Relaxed point defects in ZnGeIn2N4 (P-4)

Each is one defect in a periodic cell, named by the atoms that it adds and removes. Nearby atoms may have rearranged, and its site needn't be the most stable one. Unless it was free, the lattice is the bulk crystal's, which may come from another functional.

Zn in place of one N atom (Ge20In40N79Zn21, charge +3), loosely relaxed in r2SCAN:
160
Lattice="9.5386 0 0 0 9.5386 0 0 0 23.506" pbc="T T T"
N 1.311 1.222 0.996
N 6.057 1.217 1.012
N 3.394 3.596 1.029
N 8.161 3.586 1.022
N 1.326 6.003 1.019
N 6.105 5.97 1.03
N 3.396 8.359 1.002
N 8.151 8.359 1.031
Ge 2.349 0.019 1.932
Zn 9.511 2.409 1.998
Zn 4.8 2.477 1.971
Ge 2.374 4.825 2.015
Ge 7.14 4.775 2.047
Zn 9.452 7.092 1.965
Zn 4.741 7.157 2
Ge 7.062 9.537 2.001
N 8.274 1.069 3.035
N 1.165 3.751 3.047
N 5.94 3.743 3.103
N 3.591 5.834 3.084
N 8.343 5.805 3.106
N 1.174 8.548 3.127
N 5.896 8.493 3.084
N 3.479 1.026 3.16
Zn 2.611 2.728 3.907
Ge 9.241 9.39 3.999
Zn 7.125 2.41 4.12
Ge 4.793 4.817 4.143
Ge 9.532 4.76 4.141
Zn 2.365 7.064 4.12
Zn 7.085 7.111 4.086
Ge 4.8 0.016 4.16
Zn 2.034 0.367 4.573
N 5.864 1.151 5.179
N 8.504 3.548 5.16
N 3.712 3.689 5.2
N 1.091 5.9 5.173
N 5.878 5.925 5.195
N 8.34 8.336 5.183
N 3.555 8.497 5.2
In 0.132 2.264 6.446
In 7.115 0.003 6.518
In 4.789 2.414 6.536
In 7.208 4.729 6.467
In 2.373 4.776 6.505
In 0.002 7.146 6.523
In 4.77 7.125 6.551
In 2.579 9.426 7.007
N 8.386 1.167 7.752
N 1.242 3.508 7.779
N 6.026 3.571 7.797
N 8.343 5.95 7.787
N 3.553 5.953 7.822
N 5.967 8.329 7.818
N 1.175 8.257 7.912
N 3.705 1.276 7.972
In 7.21 2.384 9.127
In 0.006 4.738 9.101
In 4.81 4.751 9.131
In 7.175 7.119 9.149
In 2.396 2.43 9.235
In 2.412 7.069 9.25
In 9.509 9.537 9.186
In 4.878 9.514 9.256
N 8.377 3.573 10.434
N 5.968 5.954 10.443
N 1.191 1.184 10.451
N 6.048 1.214 10.475
N 3.623 3.605 10.472
N 1.173 5.894 10.462
N 3.591 8.343 10.464
N 8.34 8.325 10.454
In 2.389 0.001 11.793
In 0.006 2.391 11.795
In 4.808 2.39 11.79
In 2.402 4.755 11.811
In 7.171 4.759 11.769
In 0.002 7.13 11.784
In 4.792 7.138 11.797
In 7.192 9.53 11.816
N 3.6 1.19 13.071
N 8.37 1.194 13.1
N 1.196 3.578 13.095
N 5.973 3.597 13.09
N 8.351 5.946 13.084
N 3.587 5.962 13.09
N 1.183 8.346 13.073
N 5.966 8.352 13.087
In 0.009 0 14.427
In 4.777 0.001 14.419
In 2.397 2.379 14.392
In 7.161 2.39 14.399
In 0.004 4.767 14.425
In 4.774 4.773 14.425
In 7.162 7.149 14.395
In 2.385 7.158 14.392
N 1.2 1.219 15.714
N 5.961 1.222 15.713
N 3.572 3.564 15.714
N 8.34 3.566 15.72
N 1.192 5.992 15.714
N 5.961 5.992 15.717
N 3.569 8.337 15.709
N 8.341 8.332 15.714
In 2.38 0.006 17.007
In 7.147 0.006 17
In 4.763 2.389 17.045
In 9.534 2.387 17.042
In 2.377 4.775 17.002
In 7.146 4.775 17.006
In 4.76 7.163 17.041
In 9.531 7.159 17.047
N 3.612 1.122 18.344
N 8.381 1.12 18.339
N 1.123 3.679 18.338
N 5.891 3.679 18.34
N 3.612 5.892 18.338
N 8.381 5.89 18.341
N 1.123 8.45 18.341
N 5.891 8.451 18.337
Ge 9.518 0.014 19.35
Ge 4.75 4.785 19.347
Ge 9.52 4.783 19.349
Ge 4.751 0.015 19.35
Zn 2.363 2.402 19.371
Zn 7.133 2.4 19.37
Zn 2.364 7.17 19.371
Zn 7.132 7.171 19.368
N 1.023 1.192 20.411
N 5.797 1.189 20.412
N 3.699 3.614 20.407
N 8.468 3.612 20.41
N 1.027 5.96 20.408
N 5.798 5.959 20.407
N 3.7 8.382 20.413
N 8.466 8.381 20.409
Zn 2.358 0.021 21.405
Zn 7.129 0.013 21.41
Ge 4.748 2.405 21.397
Ge 9.512 2.401 21.402
Zn 2.362 4.787 21.405
Zn 7.131 4.785 21.411
Ge 4.749 7.167 21.397
Ge 9.513 7.167 21.396
N 3.554 1.378 22.458
N 8.321 1.368 22.466
N 1.159 3.443 22.462
N 5.928 3.437 22.464
N 3.561 6.136 22.462
N 8.333 6.137 22.465
N 1.155 8.208 22.458
N 5.93 8.198 22.467
Zn 4.739 0.02 23.416
Zn 9.491 0.011 23.435
Zn 4.757 4.798 23.448
Zn 9.504 4.777 23.445
Ge 2.357 7.172 23.443
Ge 2.36 2.418 23.455
Ge 7.127 2.408 23.463
Ge 7.123 7.155 23.466

Zn in place of one N atom (Ge20In40N79Zn21, charge -1), loosely relaxed in r2SCAN:
160
Lattice="9.5386 0 0 0 9.5386 0 0 0 23.506" pbc="T T T"
N 1.35 1.183 1.004
N 6.123 1.188 1.023
N 3.415 3.579 1.015
N 8.187 3.578 1.015
N 1.355 5.955 1.023
N 6.122 5.955 1.004
N 3.414 8.351 1.017
N 8.188 8.352 1.013
Ge 2.376 0.002 2.049
Zn 0.003 2.374 2.023
Zn 4.765 2.386 2.029
Ge 7.151 4.769 2.044
Zn 4.77 7.147 2.02
Zn 0 7.158 2.028
Ge 2.387 4.763 2.057
Ge 7.158 9.536 2.055
N 8.361 5.819 3.045
N 5.944 8.481 3.047
N 3.582 1.049 3.057
N 8.37 1.045 3.063
N 1.176 3.704 3.055
N 5.94 3.728 3.052
N 3.602 5.814 3.056
N 1.171 8.494 3.062
Zn 2.391 2.388 4.099
Zn 7.162 2.397 4.058
Ge 4.776 4.774 4.11
Ge 9.534 4.762 4.084
Zn 7.138 7.136 4.073
Zn 2.397 7.162 4.058
Ge 4.764 9.532 4.083
Ge 9.534 9.533 4.119
N 1.101 1.137 5.139
N 5.868 1.15 5.065
N 3.675 3.639 5.134
N 8.415 3.651 5.111
N 1.109 5.909 5.066
N 5.874 5.906 5.148
N 3.691 8.376 5.109
N 8.42 8.383 5.119
In 4.837 2.406 6.438
In 9.517 2.412 6.436
In 2.405 4.837 6.392
In 9.504 7.072 6.411
In 2.411 9.514 6.389
In 7.074 9.507 6.364
In 7.151 4.766 6.459
In 4.769 7.148 6.498
N 8.199 1.239 7.635
N 1.255 8.219 7.636
N 3.642 1.163 7.674
N 1.184 3.663 7.676
N 5.993 3.572 7.802
N 3.555 5.972 7.798
N 8.323 5.958 7.796
N 5.977 8.343 7.789
In 9.438 9.439 8.698
In 2.441 2.439 8.845
In 4.759 0.008 9.113
In 7.183 2.38 9.144
In 0.008 4.758 9.117
In 4.767 4.767 9.095
In 2.379 7.179 9.138
In 7.154 7.156 9.122
N 5.959 1.194 10.435
N 3.528 3.523 10.385
N 1.19 5.963 10.434
N 5.955 5.96 10.422
N 8.423 8.425 10.37
Zn 1.089 1.117 10.469
N 8.391 3.555 10.482
N 3.558 8.385 10.472
In 7.186 0.03 11.748
In 2.372 4.752 11.748
In 0.031 7.191 11.749
In 4.752 2.371 11.755
In 7.153 4.783 11.759
In 4.777 7.154 11.76
In 9.451 2.504 12.09
In 2.496 9.458 12.061
N 5.945 3.594 13.069
N 3.59 5.943 13.066
N 8.357 5.984 13.065
N 5.981 8.356 13.065
N 3.694 1.217 13.224
N 8.252 1.167 13.224
N 1.224 3.704 13.228
N 1.174 8.262 13.216
In 2.412 2.412 14.441
In 4.768 4.771 14.413
In 7.157 7.16 14.386
In 7.08 2.423 14.456
In 9.511 4.861 14.486
In 2.422 7.084 14.45
In 4.857 9.511 14.483
In 9.522 9.521 14.469
N 1.2 1.22 15.741
N 8.33 3.582 15.745
N 5.965 5.987 15.722
N 3.595 8.315 15.746
N 5.972 1.222 15.812
N 3.601 3.578 15.772
N 1.206 5.993 15.81
N 8.328 8.303 15.767
In 7.142 4.787 17.035
In 2.392 9.536 17.015
In 4.766 2.394 17.106
In 9.532 2.394 17.055
In 2.394 4.762 17.058
In 4.782 7.146 17.076
In 9.536 7.164 17.102
In 7.167 9.531 17.055
N 3.621 1.097 18.374
N 8.412 1.112 18.372
N 1.134 3.655 18.373
N 5.918 3.677 18.383
N 3.639 5.878 18.381
N 8.393 5.872 18.381
N 1.152 8.448 18.373
N 5.911 8.428 18.38
Ge 0.01 0.008 19.389
Zn 2.378 2.375 19.41
Zn 7.163 2.389 19.406
Ge 4.773 4.772 19.398
Ge 9.538 4.766 19.386
Zn 2.392 7.162 19.406
Zn 7.153 7.152 19.419
Ge 4.767 9.535 19.387
N 1.053 1.174 20.446
N 5.82 1.177 20.424
N 3.718 3.591 20.431
N 8.491 3.596 20.438
N 1.053 5.945 20.425
N 5.822 5.943 20.446
N 3.721 8.365 20.439
N 8.495 8.366 20.429
Ge 0.001 2.386 21.441
Ge 4.77 2.383 21.435
Ge 0.004 7.153 21.434
Ge 4.77 7.155 21.442
Zn 7.155 0.002 21.455
Zn 2.384 4.77 21.458
Zn 7.158 4.767 21.47
Zn 2.388 9.536 21.47
N 3.586 1.352 22.476
N 8.349 1.352 22.474
N 1.188 3.42 22.476
N 5.956 3.413 22.475
N 3.581 6.121 22.477
N 8.356 6.123 22.475
N 1.189 8.181 22.476
N 5.959 8.19 22.475
Zn 4.771 0.001 23.503
Ge 2.385 2.384 23.495
Ge 7.153 2.382 23.499
Zn 0.003 4.771 23.502
Zn 4.767 4.765 23.495
Ge 2.384 7.151 23.501
Ge 7.156 7.155 23.495
Zn 9.536 9.534 23.491

Zn in place of one N atom (Ge20In40N79Zn21, charge +2, atomic moments summing to 0.7 μB), loosely relaxed in r2SCAN:
160
Lattice="9.5386 0 0 0 9.5386 0 0 0 23.506" pbc="T T T"
Ge 2.385 2.386 0.001
Ge 7.155 2.386 -0.002
Ge 2.385 7.155 -0.001
Ge 7.155 7.156 -0.001
N 1.353 1.19 1.031
N 6.122 1.191 1.029
N 3.416 3.583 1.031
N 8.186 3.584 1.028
N 1.354 5.959 1.029
N 6.122 5.96 1.028
N 3.416 8.354 1.028
N 8.187 8.354 1.028
Zn 0.001 2.39 2.033
Zn 4.77 2.388 2.033
Zn 0.003 7.159 2.03
Zn 4.771 7.16 2.029
Ge 2.386 0.002 2.066
Ge 7.156 0.005 2.063
Ge 2.386 4.773 2.066
Ge 7.155 4.773 2.062
N 3.594 1.051 3.088
N 8.362 1.056 3.087
N 1.176 3.724 3.088
N 5.945 3.727 3.082
N 3.597 5.823 3.082
N 8.364 5.826 3.08
N 1.179 8.49 3.087
N 5.949 8.493 3.082
Ge 0.001 0.002 4.116
Ge 4.774 0.002 4.117
Zn 2.392 2.394 4.086
Zn 7.149 2.396 4.085
Ge 4.774 4.778 4.121
Ge 9.537 4.778 4.117
Zn 2.394 7.155 4.086
Zn 7.153 7.156 4.082
N 1.105 1.143 5.147
N 5.871 1.146 5.154
N 3.673 3.639 5.155
N 8.421 3.652 5.151
N 1.107 5.912 5.153
N 5.879 5.916 5.16
N 3.686 8.388 5.152
N 8.436 8.401 5.152
In 9.535 2.404 6.435
In 2.401 4.787 6.421
In 7.153 4.785 6.443
In 2.402 9.536 6.39
In 7.146 9.535 6.41
In 4.78 2.402 6.468
In 9.534 7.149 6.457
In 4.783 7.155 6.485
N 3.563 1.193 7.749
N 8.299 1.221 7.747
N 1.214 3.584 7.745
N 1.239 8.322 7.75
N 5.992 3.578 7.794
N 3.56 5.977 7.793
N 8.328 5.99 7.803
N 6.008 8.347 7.801
In 0.105 0.11 8.931
In 4.771 0.02 9.032
In 2.294 2.299 9.045
In 0.023 4.77 9.03
In 7.167 2.393 9.099
In 4.741 4.744 9.059
In 2.391 7.167 9.099
In 7.188 7.188 9.119
N 5.917 1.229 10.395
N 3.514 3.506 10.38
N 8.374 3.602 10.417
N 1.226 5.918 10.394
N 5.961 5.959 10.4
N 3.604 8.369 10.417
N 8.452 8.449 10.495
In 6.93 0.002 11.743
Zn 0.068 0.064 11.726
In 4.759 2.425 11.738
In 2.428 4.756 11.73
In 7.113 4.76 11.737
In 0.003 6.927 11.748
In 4.761 7.109 11.739
In 2.585 0.001 11.822
In 0.003 2.588 11.827
N 8.356 1.108 13.034
N 1.111 8.353 13.038
N 3.651 1.219 13.126
N 5.956 3.574 13.069
N 1.23 3.651 13.125
N 3.575 5.949 13.065
N 8.315 5.902 13.095
N 5.909 8.314 13.09
In 2.4 2.395 14.415
In 7.14 2.377 14.389
In 4.772 4.77 14.424
In 2.38 7.133 14.388
In 7.148 7.146 14.396
In 9.527 4.777 14.478
In 4.783 9.52 14.476
In 9.528 9.527 14.568
N 1.216 1.228 15.734
N 5.98 1.209 15.722
N 8.337 3.526 15.711
N 3.583 3.565 15.719
N 1.191 5.999 15.724
N 5.965 5.978 15.71
N 3.549 8.312 15.709
N 8.314 8.294 15.748
In 2.39 4.772 17.028
In 7.148 4.76 17.022
In 2.392 9.53 17.045
In 7.147 0 17.053
In 4.773 2.39 17.071
In 9.537 2.387 17.088
In 4.767 7.143 17.065
In 9.536 7.144 17.099
N 3.638 1.104 18.341
N 1.141 3.671 18.341
N 5.909 3.664 18.346
N 3.632 5.872 18.345
N 8.393 5.857 18.344
N 5.896 8.428 18.344
N 8.403 1.1 18.351
N 1.138 8.435 18.351
Zn 2.388 2.386 19.407
Zn 7.152 2.386 19.414
Ge 0 4.766 19.384
Ge 4.769 4.768 19.381
Zn 2.388 7.149 19.414
Zn 7.148 7.144 19.408
Ge 0.001 9.537 19.389
Ge 4.768 9.536 19.385
N 1.052 1.179 20.416
N 5.818 1.175 20.417
N 3.72 3.591 20.416
N 8.491 3.589 20.418
N 1.048 5.945 20.416
N 5.816 5.944 20.418
N 3.718 8.362 20.419
N 8.486 8.356 20.414
Ge 0.002 2.385 21.441
Ge 4.769 2.384 21.439
Ge -0.001 7.153 21.439
Ge 4.769 7.154 21.44
Zn 2.385 0.001 21.469
Zn 2.385 4.768 21.467
Zn 7.154 4.769 21.468
Zn 7.154 9.537 21.468
N 3.581 1.354 22.475
N 8.35 1.353 22.473
N 1.189 3.417 22.475
N 5.958 3.416 22.473
N 3.58 6.122 22.474
N 8.35 6.122 22.475
N 1.187 8.186 22.473
N 5.957 8.186 22.475
Zn 0.002 0.002 23.503
Zn 4.77 0.002 23.503
Zn 0.002 4.771 23.504
Zn 4.769 4.77 23.504

Zn in place of one Ge atom (Ge19In40N80Zn21, charge -2), loosely relaxed in r2SCAN:
160
Lattice="9.5386 0 0 0 9.5386 0 0 0 23.506" pbc="T T T"
Zn -0.001 0.002 0.038
Ge 2.382 2.378 0.009
Ge 7.149 2.386 0.003
Zn 4.768 4.771 0.003
Zn 9.538 4.771 0.006
Ge 2.388 7.155 0.004
Ge 7.155 7.164 0.009
N 1.364 1.18 1.027
N 6.095 1.183 0.979
N 3.419 3.582 1.016
N 8.179 3.599 1
N 1.358 5.941 1
N 6.119 5.959 1.016
N 3.442 8.358 0.979
N 8.174 8.361 1.027
Zn 4.773 2.371 2.044
Zn 4.764 7.169 2.044
Ge 7.153 0.037 2.089
Zn 9.521 2.346 2.088
Ge 2.382 4.769 2.071
Ge 7.155 4.771 2.07
Zn 0.016 7.194 2.088
Ge 2.384 9.504 2.09
N 8.283 1.118 3.048
N 1.255 8.42 3.048
N 3.606 1.044 3.075
N 1.173 3.724 3.076
N 5.936 3.728 3.075
N 3.601 5.812 3.076
N 8.363 5.816 3.077
N 5.932 8.495 3.074
Ge 4.768 -0.001 4.141
Zn 2.393 2.382 4.131
Zn 7.149 2.374 4.095
Ge -0.001 4.769 4.138
Ge 4.768 4.769 4.135
Zn 2.389 7.164 4.094
Zn 7.142 7.157 4.13
Zn 9.536 9.535 4.153
N 5.856 1.144 5.183
N 1.209 1.227 5.225
N 3.677 3.643 5.171
N 8.429 3.639 5.172
N 1.108 5.899 5.172
N 5.861 5.893 5.171
N 8.328 8.31 5.226
N 3.682 8.394 5.183
In 2.379 0.016 6.443
In 7.156 9.519 6.443
In 0.025 2.376 6.477
In 4.756 2.379 6.503
In 2.379 4.766 6.456
In 7.159 4.772 6.457
In 4.782 7.157 6.503
In 9.511 7.161 6.478
N 3.571 1.193 7.836
N 8.318 1.207 7.801
N 1.213 3.591 7.828
N 5.979 3.572 7.806
N 8.323 5.946 7.829
N 3.559 5.962 7.805
N 1.216 8.331 7.802
N 5.966 8.343 7.836
In 4.77 0 9.113
In 9.535 -0.001 9.069
In 2.381 2.385 9.118
In 7.157 2.385 9.117
In 0 4.77 9.107
In 4.769 4.769 9.093
In 2.384 7.153 9.116
In 7.154 7.151 9.118
N 1.178 1.184 10.437
N 3.586 3.58 10.444
N 5.953 5.955 10.445
N 8.356 8.354 10.437
N 5.961 1.196 10.453
N 8.351 3.577 10.453
N 1.191 5.962 10.452
N 3.576 8.346 10.452
In 2.378 0.001 11.741
In 7.159 0.001 11.74
In 0 2.379 11.748
In 2.388 4.767 11.742
In 7.153 4.77 11.744
In 0 7.16 11.745
In 4.769 7.153 11.746
In 4.77 2.388 11.751
N 3.579 1.184 13.076
N 8.351 1.183 13.081
N 1.189 3.583 13.076
N 5.959 3.586 13.082
N 3.581 5.955 13.078
N 8.352 5.958 13.076
N 1.186 8.355 13.08
N 5.958 8.355 13.073
In 0 0.002 14.402
In 4.771 0.002 14.397
In 2.386 2.386 14.37
In 7.156 2.384 14.373
In 0.001 4.77 14.397
In 4.769 4.772 14.4
In 2.385 7.155 14.37
In 7.154 7.158 14.369
N 1.198 1.216 15.707
N 5.965 1.215 15.707
N 3.574 3.557 15.706
N 8.344 3.558 15.707
N 1.196 5.984 15.705
N 5.966 5.987 15.706
N 3.575 8.327 15.705
N 8.342 8.325 15.707
In 2.386 0.002 17
In 7.155 0.002 17
In 0.001 2.385 17.043
In 4.768 2.385 17.043
In 2.385 4.77 16.999
In 7.154 4.772 17
In 0 7.154 17.043
In 4.77 7.157 17.043
N 3.631 1.103 18.33
N 8.4 1.105 18.329
N 1.138 3.669 18.329
N 5.907 3.668 18.326
N 3.63 5.875 18.326
N 8.4 5.873 18.33
N 1.139 8.438 18.327
N 5.908 8.439 18.329
Ge 0 0.002 19.363
Ge 4.769 0.002 19.367
Zn 2.383 2.386 19.393
Zn 7.154 2.389 19.394
Ge 0 4.771 19.366
Ge 4.768 4.772 19.36
Zn 2.384 7.156 19.394
Zn 7.155 7.158 19.393
N 1.046 1.179 20.399
N 5.818 1.18 20.401
N 3.72 3.596 20.395
N 8.49 3.595 20.403
N 1.047 5.948 20.403
N 5.818 5.949 20.394
N 3.72 8.363 20.402
N 8.492 8.364 20.399
Ge 0 2.385 21.435
Ge 4.766 2.39 21.429
Ge 0 7.158 21.435
Ge 4.771 7.154 21.429
Zn 2.378 0 21.467
Zn 7.159 0.005 21.467
Zn 2.383 4.767 21.466
Zn 7.154 4.777 21.465
N 3.57 1.362 22.445
N 5.968 8.181 22.445
N 8.349 1.357 22.462
N 1.192 3.412 22.46
N 5.959 3.422 22.451
N 3.579 6.121 22.451
N 8.346 6.13 22.459
N 1.189 8.186 22.462
Zn 4.768 0.002 23.492

Zn in place of one Ge atom (Ge19In40N80Zn21, charge -1, atomic moments summing to 0.8 μB), loosely relaxed in r2SCAN:
160
Lattice="9.5386 0 0 0 9.5386 0 0 0 23.506" pbc="T T T"
Zn -0.001 0.001 0.026
Ge 2.379 2.379 0.01
Ge 7.151 2.383 -0.001
Zn -0.001 4.77 0.007
Zn 4.768 4.77 0
Ge 2.386 7.157 0
Ge 7.158 7.162 0.01
N 1.358 1.178 1.04
N 6.103 1.183 0.993
N 3.416 3.583 1.021
N 8.184 3.586 1.017
N 1.353 5.953 1.018
N 6.122 5.957 1.021
N 3.435 8.357 0.994
N 8.18 8.361 1.04
Zn 4.774 2.378 2.04
Zn 4.763 7.161 2.04
Ge 7.14 0.02 2.092
Zn 9.531 2.354 2.088
Ge 2.383 4.769 2.072
Ge 7.154 4.771 2.072
Zn 0.005 7.185 2.089
Ge 2.397 9.52 2.093
N 3.61 1.051 3.08
N 8.274 1.122 3.065
N 1.173 3.724 3.079
N 5.933 3.73 3.077
N 3.604 5.809 3.078
N 8.363 5.815 3.08
N 1.263 8.417 3.065
N 5.927 8.488 3.079
Ge 4.769 0 4.142
Zn 9.537 0 4.137
Zn 2.404 2.394 4.129
Zn 7.134 2.394 4.099
Ge -0.001 4.769 4.137
Ge 4.768 4.769 4.139
Zn 2.404 7.145 4.1
Zn 7.133 7.144 4.129
N 5.859 1.147 5.175
N 1.204 1.216 5.195
N 3.676 3.643 5.173
N 8.427 3.638 5.167
N 1.11 5.901 5.167
N 5.861 5.894 5.173
N 8.333 8.321 5.195
N 3.679 8.391 5.175
In 2.384 0.012 6.44
In 7.152 9.525 6.44
In 0.016 2.373 6.469
In 4.762 2.384 6.505
In 2.379 4.768 6.46
In 7.158 4.77 6.46
In 4.775 7.153 6.505
In 9.52 7.165 6.469
N 3.565 1.195 7.819
N 8.321 1.202 7.788
N 1.208 3.579 7.809
N 5.982 3.573 7.805
N 3.556 5.963 7.804
N 8.328 5.958 7.81
N 1.214 8.337 7.788
N 5.971 8.344 7.819
In 4.77 0 9.108
In 9.537 0 9.074
In 2.38 2.385 9.12
In 7.16 2.382 9.118
In 0 4.77 9.099
In 4.769 4.769 9.098
In 2.379 7.157 9.116
In 7.156 7.153 9.12
N 1.179 1.184 10.43
N 5.959 1.193 10.442
N 3.584 3.579 10.436
N 8.353 3.579 10.44
N 1.187 5.96 10.438
N 5.955 5.957 10.437
N 3.578 8.347 10.44
N 8.356 8.354 10.43
In 2.379 0.001 11.742
In 7.159 0 11.742
In 0.002 2.382 11.748
In 2.386 4.768 11.742
In 7.155 4.769 11.743
In 0.001 7.159 11.745
In 4.768 7.153 11.747
In 4.77 2.387 11.75
N 3.58 1.184 13.07
N 8.352 1.185 13.074
N 1.188 3.585 13.071
N 5.959 3.586 13.075
N 3.58 5.954 13.072
N 8.351 5.958 13.071
N 1.187 8.354 13.075
N 5.957 8.354 13.069
In 0.001 0.002 14.402
In 4.771 0.002 14.398
In 2.385 2.385 14.369
In 7.157 2.385 14.373
In 0.001 4.772 14.399
In 4.769 4.77 14.4
In 2.386 7.156 14.371
In 7.154 7.157 14.371
N 1.198 1.216 15.706
N 5.965 1.216 15.707
N 3.573 3.557 15.705
N 8.344 3.559 15.707
N 1.197 5.985 15.706
N 5.965 5.985 15.705
N 3.575 8.327 15.705
N 8.343 8.326 15.706
In 2.386 0.002 17.001
In 7.154 0.002 17.001
In 0.001 2.386 17.043
In 4.768 2.386 17.044
In 2.385 4.771 17.001
In 7.154 4.772 17.001
In -0.001 7.156 17.044
In 4.77 7.156 17.043
N 3.631 1.104 18.334
N 8.399 1.105 18.333
N 1.138 3.669 18.333
N 5.907 3.668 18.332
N 3.631 5.875 18.332
N 8.4 5.873 18.333
N 1.14 8.437 18.333
N 5.908 8.439 18.333
Ge 0 0.001 19.364
Ge 4.769 0.002 19.367
Zn 2.384 2.386 19.393
Zn 7.153 2.388 19.394
Ge 0 4.771 19.366
Ge 4.769 4.772 19.364
Zn 2.385 7.155 19.394
Zn 7.155 7.157 19.392
N 1.047 1.179 20.406
N 5.817 1.179 20.41
N 3.72 3.595 20.405
N 8.49 3.596 20.409
N 1.048 5.947 20.409
N 5.818 5.948 20.404
N 3.721 8.364 20.41
N 8.491 8.363 20.406
Ge -0.001 2.385 21.433
Ge 4.766 2.388 21.431
Ge 0 7.157 21.434
Ge 4.771 7.154 21.432
Zn 2.379 0.001 21.462
Zn 7.158 0.003 21.462
Zn 2.383 4.766 21.463
Zn 7.154 4.776 21.462
N 3.571 1.359 22.46
N 8.351 1.354 22.468
N 1.189 3.413 22.47
N 5.959 3.42 22.461
N 3.579 6.121 22.461
N 8.349 6.128 22.47
N 1.187 8.187 22.468
N 5.966 8.183 22.461
Zn 4.768 0.001 23.493

Zn in place of one In atom (Ge20In39N80Zn21, charge -1), loosely relaxed in r2SCAN:
160
Lattice="9.5386 0 0 0 9.5386 0 0 0 23.506" pbc="T T T"
Zn 4.768 0 0.005
Zn 9.537 -0.001 0.005
Ge 2.384 2.385 0.01
Ge 7.153 2.385 0.007
Zn 4.768 4.77 0.005
Zn 9.538 4.769 0.005
Ge 2.384 7.154 0.007
Ge 7.153 7.154 0.009
N 1.351 1.185 1.037
N 6.121 1.186 1.035
N 3.415 3.584 1.037
N 8.184 3.583 1.036
N 1.352 5.955 1.035
N 6.122 5.956 1.038
N 3.414 8.353 1.036
N 8.183 8.352 1.038
Ge 7.152 0.001 2.09
Zn 4.77 2.386 2.065
Zn 9.534 2.383 2.065
Ge 2.384 4.771 2.091
Ge 7.153 4.768 2.09
Zn -0.001 7.152 2.066
Zn 4.766 7.155 2.066
Ge 2.382 9.537 2.09
N 3.595 1.048 3.096
N 8.361 1.047 3.103
N 1.171 3.721 3.095
N 5.943 3.722 3.102
N 3.595 5.819 3.101
N 8.365 5.814 3.101
N 1.171 8.488 3.1
N 5.939 8.493 3.1
Zn 2.383 2.385 4.126
Zn 7.152 2.384 4.143
Zn 2.383 7.154 4.142
Zn 7.152 7.154 4.127
Ge 0.001 0.002 4.164
Ge 4.765 0.003 4.163
Ge 0.001 4.765 4.163
Ge 4.765 4.766 4.164
N 1.104 1.142 5.175
N 5.862 1.147 5.185
N 3.662 3.627 5.175
N 8.443 3.621 5.185
N 1.108 5.9 5.183
N 5.873 5.912 5.175
N 3.658 8.408 5.184
N 8.432 8.394 5.175
In 2.391 0.03 6.506
In 7.153 0.004 6.477
In 0.035 2.395 6.546
In 4.733 2.374 6.546
In 2.374 4.739 6.505
In 7.153 4.764 6.477
In 0.001 7.15 6.519
In 4.766 7.156 6.518
N 8.325 1.196 7.797
N 5.983 3.57 7.798
N 8.335 5.95 7.809
N 3.555 5.969 7.797
N 1.21 8.339 7.799
N 5.971 8.355 7.808
N 3.487 1.26 7.856
N 1.284 3.505 7.855
In 0.042 0.043 9.106
In 4.725 0.043 9.091
Zn 2.384 2.382 9.128
In 7.156 2.384 9.127
In 0.046 4.722 9.088
In 4.724 4.725 9.103
In 2.383 7.153 9.127
In 7.152 7.153 9.125
N 1.247 1.25 10.376
N 5.953 1.189 10.429
N 3.523 3.516 10.373
N 8.356 3.58 10.43
N 5.943 5.943 10.417
N 1.185 5.954 10.429
N 3.581 8.351 10.428
N 8.363 8.361 10.418
In 2.374 0.032 11.704
In 7.154 0.005 11.727
In 0.032 2.373 11.71
In 4.738 2.396 11.709
In 2.396 4.733 11.702
In 7.155 4.765 11.727
In 0.006 7.157 11.729
In 4.764 7.153 11.727
N 3.577 5.943 13.048
N 3.583 1.183 13.063
N 8.36 1.189 13.053
N 1.188 3.584 13.064
N 5.949 3.581 13.053
N 8.35 5.959 13.058
N 5.959 8.349 13.057
N 1.193 8.362 13.052
In 7.155 2.385 14.344
In 2.387 7.154 14.341
In 0.003 0.002 14.379
In 4.771 0.001 14.377
In 2.386 2.383 14.354
In 0.002 4.768 14.378
In 4.766 4.767 14.379
In 7.154 7.155 14.357
N 1.197 1.213 15.7
N 5.969 1.214 15.695
N 3.574 3.555 15.7
N 8.341 3.556 15.694
N 1.198 5.987 15.694
N 5.964 5.982 15.697
N 3.574 8.322 15.693
N 8.345 8.325 15.697
In 7.156 0.001 16.985
In 4.771 2.384 17.027
In 9.537 2.385 17.027
In 2.385 4.77 16.985
In 7.154 4.768 16.986
In 0.002 7.154 17.028
In 4.768 7.154 17.027
In 2.387 9.537 16.985
N 3.631 1.102 18.329
N 8.399 1.104 18.331
N 1.14 3.667 18.329
N 5.909 3.665 18.331
N 3.63 5.873 18.33
N 8.399 5.873 18.329
N 1.141 8.435 18.331
N 5.91 8.435 18.329
Ge 0.001 0 19.356
Ge 4.77 -0.001 19.357
Zn 2.385 2.385 19.384
Zn 7.154 2.384 19.387
Ge 0 4.769 19.356
Ge 4.769 4.769 19.357
Zn 2.385 7.154 19.387
Zn 7.154 7.154 19.385
N 1.047 1.175 20.41
N 5.816 1.174 20.411
N 3.721 3.594 20.41
N 8.491 3.595 20.411
N 1.047 5.944 20.411
N 5.816 5.945 20.41
N 3.722 8.364 20.411
N 8.491 8.364 20.41
Ge 0 2.385 21.431
Ge 4.768 2.384 21.431
Ge -0.001 7.154 21.431
Ge 4.769 7.154 21.431
Zn 2.384 0.001 21.456
Zn 7.154 -0.001 21.456
Zn 2.384 4.768 21.456
Zn 7.153 4.77 21.456
N 3.579 1.355 22.475
N 8.349 1.355 22.474
N 1.189 3.414 22.475
N 5.957 3.415 22.474
N 3.579 6.124 22.474
N 8.349 6.124 22.475
N 1.188 8.184 22.474
N 5.958 8.184 22.475
